Relaxed point defects in SrRh2O4 (Pmmn)

Each is one defect in a periodic cell, named by the atoms that it adds and removes. Nearby atoms may have rearranged, and its site needn't be the most stable one. Unless it was free, the lattice is the bulk crystal's, which may come from another functional.

Sr in place of one Rh atom (O64Rh31Sr17, charge -1), loosely relaxed in r2SCAN:
112
Lattice="12.3529 0 0 6.1765 0 10.714 6.1765 -11.3265 0" pbc="T T T"
Rh 12.357 -5.675 -0.001
Sr 13.935 -8.514 0.739
Sr 7.774 -8.469 0.797
O 7.724 -4.685 0.91
O 13.895 -4.699 0.92
O 4.626 -4.611 0.886
O 10.82 -4.635 0.878
O 4.656 -1.055 0.897
O 7.682 -1.006 0.925
O 10.554 -1.263 1.013
O 1.818 -1.106 1.02
O 9.328 -10.252 1.81
O 12.343 -10.258 1.788
O 15.461 -10.285 1.785
O 6.153 -6.714 1.784
O 9.301 -6.731 1.79
O 12.34 -6.747 1.788
O 15.471 -6.728 1.785
O 18.557 -10.101 2.046
Sr 13.921 -2.85 2.535
Sr 7.791 -2.83 2.461
Rh 7.765 -11.265 2.721
Rh 13.898 -11.276 2.691
Rh 7.724 -5.727 2.686
Rh 13.901 -5.74 2.69
Rh 4.637 -5.6 2.667
Rh 10.818 -5.611 2.665
Rh 4.653 -0.073 2.675
Rh 10.806 -0.069 2.685
Sr 10.845 -8.505 2.881
Sr 16.968 -8.492 2.898
O 6.213 -4.599 3.562
O 9.254 -4.605 3.563
O 12.377 -4.614 3.567
O 15.422 -4.609 3.573
O 3.103 -1.089 3.581
O 6.217 -1.084 3.569
O 9.236 -1.075 3.579
O 12.393 -1.063 3.577
O 10.812 -6.648 4.448
O 10.815 -10.347 4.45
O 13.903 -10.273 4.474
O 16.989 -10.336 4.458
O 20.075 -10.264 4.495
O 7.722 -6.712 4.473
O 13.898 -6.723 4.484
O 16.987 -6.636 4.45
Sr 4.666 -2.836 4.577
Sr 10.818 -2.821 4.566
Rh 18.529 -11.318 5.355
Rh 6.177 -5.663 5.356
Rh 9.267 -5.663 5.352
Rh 12.353 -5.663 5.356
Rh 15.44 -5.664 5.359
Rh 3.089 0 5.354
Rh 6.179 -0.009 5.352
Rh 9.266 -0.001 5.356
Sr 13.889 -8.506 6.145
Sr 20.041 -8.491 6.134
O 10.809 -4.604 6.227
O 16.984 -4.615 6.238
O 4.633 -1.061 6.215
O 10.807 -1.055 6.237
O 7.72 -4.691 6.261
O 13.895 -4.679 6.263
O 7.719 -0.992 6.252
O 13.893 -0.979 6.26
O 12.315 -10.266 7.132
O 15.471 -10.252 7.13
O 18.491 -10.245 7.14
O 21.606 -10.238 7.128
O 9.286 -6.718 7.138
O 12.33 -6.713 7.145
O 15.453 -6.722 7.148
O 18.494 -6.728 7.149
Sr 7.738 -2.835 7.812
Sr 13.862 -2.822 7.83
Rh 13.902 -11.259 8.024
Rh 20.057 -11.253 8.036
Rh 13.889 -5.716 8.046
Rh 20.071 -5.727 8.044
Rh 10.806 -5.586 8.021
Rh 16.983 -5.6 8.026
Rh 10.81 -0.051 8.02
Rh 16.943 -0.062 7.991
Sr 10.787 -8.477 8.175
Sr 16.917 -8.497 8.249
O 6.15 -1.227 8.665
O 9.236 -4.599 8.926
O 12.368 -4.58 8.923
O 15.406 -4.596 8.921
O 18.554 -4.613 8.927
O 12.366 -1.067 8.923
O 15.379 -1.076 8.9
O 9.247 -1.043 8.925
O 22.892 -10.22 9.69
O 14.155 -10.062 9.695
O 17.029 -10.32 9.785
O 20.052 -10.271 9.813
O 13.888 -6.692 9.833
O 20.081 -6.716 9.825
O 10.812 -6.628 9.791
O 16.983 -6.642 9.801
Sr 16.934 -2.858 9.914
Sr 10.773 -2.813 9.972
Rh 15.496 -11.291 10.71
Rh 9.266 -5.663 10.713
Rh 12.35 -5.652 10.712
Rh 15.442 -5.663 10.713
Sr 6.178 0.001 10.712
Rh 12.355 0 10.713
Rh 15.391 -0.036 10.711

Rh in place of one O atom (O63Rh33Sr16, charge +1, atomic moments summing to 2 μB), loosely relaxed in r2SCAN:
112
Lattice="12.3529 0 0 6.1765 0 10.714 6.1765 -11.3265 0" pbc="T T T"
Rh 3.091 -5.656 0.007
Rh 6.18 -5.653 0.008
Rh 9.259 -5.653 0.008
Rh 12.348 -5.656 0.006
Sr 7.721 -8.506 0.724
Sr 13.897 -8.504 0.79
O 13.896 -4.684 0.911
O 4.634 -4.611 0.893
O 10.805 -4.611 0.892
O 4.63 -1.067 0.861
O 10.813 -1.067 0.861
O 1.546 -0.957 0.91
O 7.721 -1.001 0.89
O 7.719 -4.707 0.963
O 9.308 -10.289 1.735
O 18.488 -10.289 1.735
O 12.333 -10.3 1.769
O 15.463 -10.299 1.769
O 6.137 -6.743 1.777
O 9.303 -6.744 1.777
O 12.336 -6.716 1.792
O 15.456 -6.716 1.792
Sr 7.721 -2.852 2.495
Sr 13.897 -2.832 2.463
Rh 4.635 -0.075 2.64
Rh 10.809 -0.074 2.639
Rh 13.898 -11.294 2.668
Rh 7.722 -11.194 2.744
Rh 7.72 -5.785 2.693
Rh 13.896 -5.713 2.691
Rh 4.629 -5.611 2.672
Rh 10.809 -5.611 2.672
Sr 10.81 -8.507 2.872
Sr 16.985 -8.507 2.871
O 6.192 -1.089 3.547
O 9.252 -1.089 3.547
O 6.218 -4.663 3.594
O 9.222 -4.662 3.595
O 12.369 -4.579 3.562
O 15.423 -4.579 3.563
O 3.026 -0.997 3.57
O 12.417 -0.997 3.569
Rh 7.721 -8.951 3.939
O 10.833 -10.354 4.405
O 16.965 -10.354 4.404
O 10.833 -6.652 4.448
O 16.96 -6.652 4.448
O 13.898 -10.32 4.463
O 7.721 -6.927 4.488
O 13.896 -6.676 4.485
Sr 4.637 -2.833 4.57
Sr 10.805 -2.833 4.571
Rh 9.197 -11.225 5.291
Rh 18.601 -11.225 5.29
Rh 6.165 -0.016 5.329
Rh 9.279 -0.015 5.328
Rh 9.276 -5.716 5.378
Rh 18.517 -5.717 5.377
Rh 12.349 -5.643 5.356
Rh 15.443 -5.643 5.356
Sr 13.897 -8.497 6.08
O 10.767 -4.617 6.223
O 17.025 -4.618 6.222
O 4.563 -1.003 6.181
O 7.722 -0.994 6.239
O 10.882 -1.001 6.181
O 13.899 -0.892 6.214
O 7.72 -4.742 6.265
O 13.896 -4.656 6.263
Sr 20.074 -8.446 6.694
O 12.33 -10.271 7.111
O 15.467 -10.271 7.11
O 12.335 -6.705 7.141
O 15.456 -6.705 7.141
O 18.493 -10.245 7.158
O 21.656 -10.245 7.158
O 9.326 -6.71 7.215
O 18.466 -6.71 7.215
Sr 7.72 -2.838 7.812
Sr 13.897 -2.808 7.811
Rh 13.899 -11.278 8.009
Rh 20.074 -11.259 8.031
Rh 13.896 -5.701 8.044
Rh 10.82 -5.574 8.037
Rh 16.971 -5.574 8.037
Rh 10.816 -0.068 7.992
Rh 16.98 -0.068 7.992
Rh 20.072 -5.712 8.074
Sr 10.918 -8.492 8.261
Sr 16.877 -8.491 8.261
O 9.239 -4.588 8.931
O 12.393 -4.568 8.933
O 15.399 -4.568 8.933
O 18.552 -4.588 8.93
O 6.201 -1.083 8.881
O 9.243 -1.083 8.882
O 12.381 -1.066 8.889
O 15.414 -1.066 8.89
O 16.976 -10.381 9.778
O 23.173 -10.381 9.778
O 13.898 -10.3 9.803
O 20.075 -10.288 9.819
O 13.896 -6.694 9.825
O 20.073 -6.71 9.847
O 10.823 -6.615 9.802
O 16.97 -6.615 9.802
Sr 10.813 -2.837 9.931
Sr 16.981 -2.837 9.931
Rh 6.181 -0.025 10.686
Rh 9.263 -0.024 10.687
Rh 12.354 -0.021 10.692
Rh 15.442 -0.02 10.692

Rh in place of one O atom (O63Rh33Sr16, charge -1), loosely relaxed in r2SCAN:
112
Lattice="12.3529 0 0 6.1765 0 10.714 6.1765 -11.3265 0" pbc="T T T"
Rh 6.182 -5.66 0.016
Rh 9.258 -5.66 0.016
Rh 12.349 -5.67 0.022
Rh 15.444 -5.67 0.022
Sr 7.72 -8.554 0.781
Sr 13.897 -8.518 0.834
O 1.545 -1.108 0.789
O 13.896 -4.695 0.928
O 4.635 -4.616 0.899
O 10.804 -4.616 0.899
O 4.638 -1.089 0.86
O 10.805 -1.09 0.859
O 7.721 -1.02 0.894
O 7.72 -4.707 0.962
O 9.326 -10.311 1.69
O 18.47 -10.313 1.69
O 12.34 -10.298 1.771
O 15.456 -10.299 1.771
O 6.144 -6.74 1.782
O 9.296 -6.741 1.782
O 12.33 -6.729 1.808
O 15.463 -6.729 1.809
Sr 7.72 -2.864 2.508
Sr 13.897 -2.793 2.474
Rh 7.721 -11.218 2.647
Rh 4.637 -0.081 2.639
Rh 10.805 -0.082 2.638
Rh 13.898 -11.303 2.67
Rh 7.72 -5.787 2.716
Rh 13.896 -5.721 2.702
Rh 4.629 -5.617 2.682
Rh 10.81 -5.617 2.682
Sr 10.681 -8.529 2.934
Sr 17.116 -8.529 2.934
O 6.196 -1.111 3.549
O 9.245 -1.112 3.55
O 6.212 -4.656 3.604
O 9.227 -4.656 3.605
O 12.372 -4.586 3.572
O 15.42 -4.586 3.573
O 3.037 -0.987 3.572
O 12.406 -0.987 3.572
Rh 7.722 -9.178 4.123
O 10.877 -10.368 4.412
O 16.918 -10.368 4.412
O 13.898 -10.326 4.459
O 7.72 -6.898 4.498
O 10.845 -6.652 4.46
O 13.897 -6.688 4.497
O 16.949 -6.652 4.46
Sr 4.614 -2.817 4.582
Sr 10.828 -2.817 4.582
Rh 9.236 -11.2 5.306
Rh 18.558 -11.199 5.305
Rh 6.176 -0.047 5.337
Rh 9.266 -0.047 5.336
Rh 9.27 -5.733 5.378
Rh 18.524 -5.733 5.378
Rh 12.353 -5.647 5.368
Rh 15.44 -5.647 5.368
Sr 13.898 -8.524 6.076
O 10.78 -4.618 6.239
O 17.014 -4.618 6.239
O 4.607 -1.066 6.22
O 10.834 -1.066 6.221
O 7.721 -1.039 6.247
O 13.897 -0.856 6.21
O 7.721 -4.758 6.276
O 13.896 -4.659 6.28
Sr 20.074 -8.462 6.659
O 12.337 -10.284 7.116
O 15.459 -10.284 7.116
O 18.475 -10.24 7.188
O 21.673 -10.24 7.187
O 9.332 -6.722 7.223
O 12.341 -6.718 7.152
O 15.452 -6.718 7.152
O 18.461 -6.722 7.223
Sr 7.721 -2.861 7.818
Sr 13.897 -2.789 7.791
Rh 13.898 -11.309 8.009
Rh 20.073 -11.248 8.034
Rh 10.822 -5.586 8.045
Rh 16.971 -5.586 8.045
Rh 10.812 -0.083 7.999
Rh 16.984 -0.082 7.999
Rh 13.897 -5.708 8.059
Rh 20.073 -5.733 8.083
Sr 10.913 -8.51 8.263
Sr 16.883 -8.509 8.262
O 9.239 -4.606 8.941
O 12.395 -4.569 8.938
O 15.398 -4.57 8.939
O 18.553 -4.606 8.941
O 6.2 -1.126 8.859
O 9.242 -1.126 8.86
O 12.382 -1.078 8.894
O 15.413 -1.077 8.894
O 16.984 -10.377 9.785
O 23.164 -10.377 9.786
O 13.898 -10.323 9.795
O 20.074 -10.284 9.839
O 13.896 -6.712 9.843
O 10.822 -6.632 9.813
O 16.971 -6.632 9.812
O 20.073 -6.726 9.866
Sr 10.804 -2.84 9.929
Sr 16.99 -2.84 9.928
Rh 9.264 -0.064 10.668
Rh 18.533 -0.064 10.667
Rh 12.354 -0.027 10.697
Rh 15.441 -0.027 10.698

Rh in place of one O atom (O63Rh33Sr16, charge -3, atomic moments summing to 2 μB), loosely relaxed in r2SCAN:
112
Lattice="12.3529 0 0 6.1765 0 10.714 6.1765 -11.3265 0" pbc="T T T"
Rh 12.351 -5.674 0.005
Rh 15.442 -5.673 0.006
Rh 6.177 -0.026 0.005
Rh 9.265 -0.026 0.004
O 1.546 -1.209 0.678
Sr 7.72 -8.547 0.827
Sr 13.897 -8.52 0.858
O 7.72 -4.661 0.907
O 13.896 -4.697 0.914
O 4.623 -4.603 0.877
O 10.817 -4.603 0.876
O 4.643 -1.104 0.868
O 10.799 -1.104 0.868
O 7.721 -1.025 0.91
O 9.325 -10.328 1.709
O 18.47 -10.328 1.709
O 12.339 -10.291 1.788
O 15.457 -10.292 1.788
O 6.141 -6.697 1.753
O 9.299 -6.696 1.753
O 12.328 -6.726 1.796
O 15.465 -6.726 1.796
Sr 13.897 -2.761 2.445
Sr 7.72 -2.855 2.513
Rh 13.897 -11.297 2.687
Rh 7.72 -11.175 2.719
Rh 7.72 -5.739 2.695
Rh 13.896 -5.716 2.691
Rh 4.626 -5.601 2.666
Rh 10.815 -5.601 2.665
Rh 4.637 -0.095 2.656
Rh 10.805 -0.096 2.655
Sr 10.62 -8.538 2.96
Sr 17.174 -8.538 2.961
O 6.198 -4.615 3.588
O 9.242 -4.615 3.588
O 12.38 -4.583 3.569
O 15.413 -4.583 3.569
O 6.208 -1.112 3.575
O 9.233 -1.113 3.574
O 3.049 -1.048 3.554
O 12.392 -1.049 3.554
Rh 7.719 -8.875 3.976
O 10.864 -10.388 4.432
O 16.932 -10.39 4.433
O 7.721 -6.836 4.433
O 10.846 -6.637 4.44
O 16.948 -6.637 4.441
O 13.898 -10.289 4.452
O 13.897 -6.7 4.479
Sr 4.595 -2.779 4.615
Sr 10.846 -2.779 4.615
Rh 9.208 -11.219 5.309
Rh 18.587 -11.22 5.308
Rh 9.267 -5.723 5.353
Rh 18.528 -5.723 5.353
Rh 12.357 -5.649 5.353
Rh 15.437 -5.649 5.354
Rh 6.182 -0.048 5.362
Rh 9.26 -0.049 5.362
Sr 13.897 -8.529 6.077
O 10.801 -4.623 6.235
O 16.993 -4.623 6.235
O 13.898 -0.898 6.241
O 7.721 -4.754 6.265
O 13.896 -4.661 6.27
O 4.775 -1.182 6.339
O 10.662 -1.187 6.343
O 7.72 -1.021 6.268
Sr 20.074 -8.532 6.584
O 12.344 -10.273 7.143
O 15.451 -10.273 7.143
O 12.341 -6.732 7.143
O 15.454 -6.733 7.142
O 18.465 -10.263 7.216
O 21.682 -10.262 7.219
O 9.323 -6.745 7.196
O 18.471 -6.745 7.196
Sr 7.722 -2.854 7.801
Sr 13.896 -2.788 7.793
Rh 13.898 -11.307 8.036
Rh 13.897 -5.71 8.043
Rh 10.817 -5.601 8.025
Rh 16.976 -5.6 8.026
Rh 10.794 -0.095 8.028
Rh 17 -0.095 8.028
Rh 20.074 -11.263 8.056
Rh 20.074 -5.75 8.061
Sr 10.89 -8.525 8.264
Sr 16.906 -8.526 8.263
O 9.237 -4.615 8.919
O 12.385 -4.564 8.897
O 15.409 -4.563 8.897
O 18.557 -4.615 8.919
O 6.215 -1.128 8.883
O 9.228 -1.128 8.885
O 12.372 -1.092 8.92
O 15.422 -1.092 8.92
O 16.992 -10.354 9.82
O 23.157 -10.355 9.821
O 13.898 -10.325 9.825
O 13.897 -6.701 9.835
O 10.819 -6.64 9.8
O 16.974 -6.641 9.8
O 20.074 -10.278 9.864
O 20.073 -6.743 9.854
Sr 10.784 -2.832 9.912
Sr 17.01 -2.832 9.911
Rh 12.355 -5.64 10.706
Rh 15.439 -5.64 10.705
Rh 9.258 -0.077 10.689
Rh 18.538 -0.078 10.689

Rh in place of one O atom (O63Rh33Sr16, charge -2, atomic moments summing to 1 μB), loosely relaxed in r2SCAN:
112
Lattice="12.3529 0 0 6.1765 0 10.714 6.1765 -11.3265 0" pbc="T T T"
Rh 6.176 -5.65 0.007
Rh 9.255 -5.661 0.015
Rh 12.346 -5.677 0.019
Rh 15.441 -5.669 0.017
O 1.555 -1.183 0.704
Sr 7.712 -8.559 0.812
Sr 13.893 -8.518 0.828
O 7.718 -4.696 0.95
O 13.891 -4.7 0.925
O 4.628 -4.606 0.888
O 10.804 -4.619 0.893
O 4.646 -1.095 0.854
O 10.807 -1.097 0.869
O 7.719 -1.021 0.903
O 9.324 -10.325 1.694
O 18.468 -10.319 1.694
O 12.338 -10.283 1.781
O 15.455 -10.284 1.775
O 6.139 -6.715 1.77
O 9.29 -6.739 1.785
O 12.318 -6.74 1.811
O 15.46 -6.731 1.803
Sr 7.711 -2.859 2.515
Sr 13.893 -2.777 2.452
Rh 4.638 -0.098 2.645
Rh 10.804 -0.077 2.647
Rh 13.898 -11.295 2.678
Rh 7.721 -11.197 2.659
Rh 7.716 -5.772 2.711
Rh 13.891 -5.723 2.7
Rh 4.621 -5.606 2.677
Rh 10.801 -5.619 2.682
Sr 17.117 -8.518 2.918
Sr 10.664 -8.553 2.955
O 3.049 -1.06 3.527
O 6.202 -4.64 3.596
O 9.227 -4.641 3.603
O 12.366 -4.591 3.57
O 15.408 -4.591 3.573
O 6.208 -1.113 3.56
O 9.242 -1.105 3.558
O 12.396 -0.982 3.58
Rh 7.633 -9.067 4.032
O 10.866 -10.403 4.432
O 13.901 -10.3 4.45
O 16.921 -10.345 4.409
O 7.707 -6.853 4.492
O 10.831 -6.654 4.458
O 13.887 -6.699 4.49
O 16.95 -6.641 4.451
Sr 4.594 -2.782 4.609
Sr 10.833 -2.8 4.588
Rh 9.212 -11.213 5.3
Rh 18.557 -11.181 5.311
Rh 9.272 -0.03 5.338
Rh 9.258 -5.726 5.37
Rh 12.348 -5.651 5.365
Rh 15.433 -5.652 5.364
Rh 18.522 -5.721 5.37
Rh 6.192 -0.062 5.356
Sr 13.897 -8.528 6.078
O 10.78 -4.618 6.233
O 16.993 -4.625 6.238
O 10.814 -1.076 6.241
O 13.883 -0.863 6.223
O 7.716 -4.746 6.273
O 13.889 -4.662 6.28
O 4.78 -1.19 6.339
O 7.752 -1.03 6.259
Sr 20.102 -8.49 6.608
O 12.351 -10.283 7.134
O 15.467 -10.271 7.122
O 21.693 -10.253 7.214
O 18.487 -10.229 7.194
O 9.326 -6.722 7.204
O 12.335 -6.723 7.15
O 15.449 -6.727 7.152
O 18.469 -6.731 7.204
Sr 7.699 -2.855 7.814
Sr 13.907 -2.785 7.787
Rh 13.91 -11.305 8.02
Rh 20.082 -11.248 8.045
Rh 10.817 -5.587 8.038
Rh 16.973 -5.595 8.037
Rh 10.82 -0.074 8.006
Rh 17.008 -0.093 8.024
Rh 13.891 -5.711 8.056
Rh 20.069 -5.738 8.072
Sr 10.905 -8.52 8.266
Sr 16.905 -8.51 8.25
O 9.234 -4.608 8.933
O 12.39 -4.565 8.923
O 15.401 -4.578 8.932
O 18.551 -4.616 8.937
O 6.224 -1.129 8.877
O 9.254 -1.126 8.853
O 12.381 -1.08 8.902
O 15.423 -1.085 8.909
O 16.994 -10.359 9.797
O 23.159 -10.352 9.817
O 13.901 -10.324 9.808
O 20.083 -10.28 9.849
O 13.89 -6.712 9.844
O 10.817 -6.632 9.806
O 16.969 -6.641 9.811
O 20.072 -6.73 9.858
Sr 10.793 -2.835 9.918
Sr 17 -2.835 9.922
Rh 9.268 -0.073 10.667
Rh 18.537 -0.072 10.673
Rh 12.357 -0.022 10.704
Rh 15.445 -0.027 10.709
